Relaxed structures: I4/mmm NbPd3(001) on Fm-3m LaN(100)

1 cell of NbPd3(001) on 1 of LaN(100), with [010] along [011]; the film is strained by −4.0% and −4.0% in the plane and +4.3% along its normal. The learned potential PET-MAD placed the film on the substrate, for up to three pairs of terminations. DFT then relaxed up to 6 Å on each side of the interface, with the rest of the substrate held and the rest of the film rigid, and the same atoms of each slab alone.

The interface (9 La, 9 N, 3 Nb and 9 Pd atoms), relaxed in r2SCAN+rVV10:
30
Lattice="3.7406 0 0 0 3.7406 0 0 0 48" pbc="T T F"
La 0.002 0.002 7.152
N 1.864 1.858 7.245
N 3.737 0.003 9.597
La 1.873 1.87 9.678
La 0 0 12.273
N 1.87 1.87 12.273
N 0 0 14.918
La 1.87 1.87 14.918
La 0 0 17.563
N 1.87 1.87 17.563
N 0 0 20.208
La 1.87 1.87 20.208
La 0 0 22.853
N 1.87 1.87 22.853
La 1.872 1.871 25.386
N 3.738 3.739 25.532
La 0.004 3.74 28.039
N 1.874 1.872 28.446
Nb 1.875 1.871 30.458
Pd 0.004 0.001 30.836
Pd 1.875 0.001 32.817
Pd 0.005 1.872 32.817
Nb 0.005 0.001 34.873
Pd 1.875 1.872 34.864
Pd 1.876 0.001 36.946
Pd 0.005 1.871 36.947
Pd 0.002 0.003 39.027
Nb 1.874 1.872 39.028
Pd 1.875 0.003 40.99
Pd 0.004 1.873 40.991

The strained slab of I4/mmm NbPd3(001) alone (3 Nb and 9 Pd atoms), relaxed in r2SCAN+rVV10:
12
Lattice="3.7406 0 0 0 3.7406 0 0 0 24" pbc="T T F"
Pd 0.007 0.001 6.845
Nb 1.878 1.87 6.857
Pd 1.878 0.001 8.915
Pd 0.008 1.871 8.915
Nb 0.008 0 11.023
Pd 1.878 1.871 11.009
Pd 1.879 0 13.079
Pd 0.009 1.87 13.08
Pd 0.006 0.002 15.16
Nb 1.877 1.87 15.161
Pd 1.878 0.002 17.124
Pd 0.008 1.872 17.125
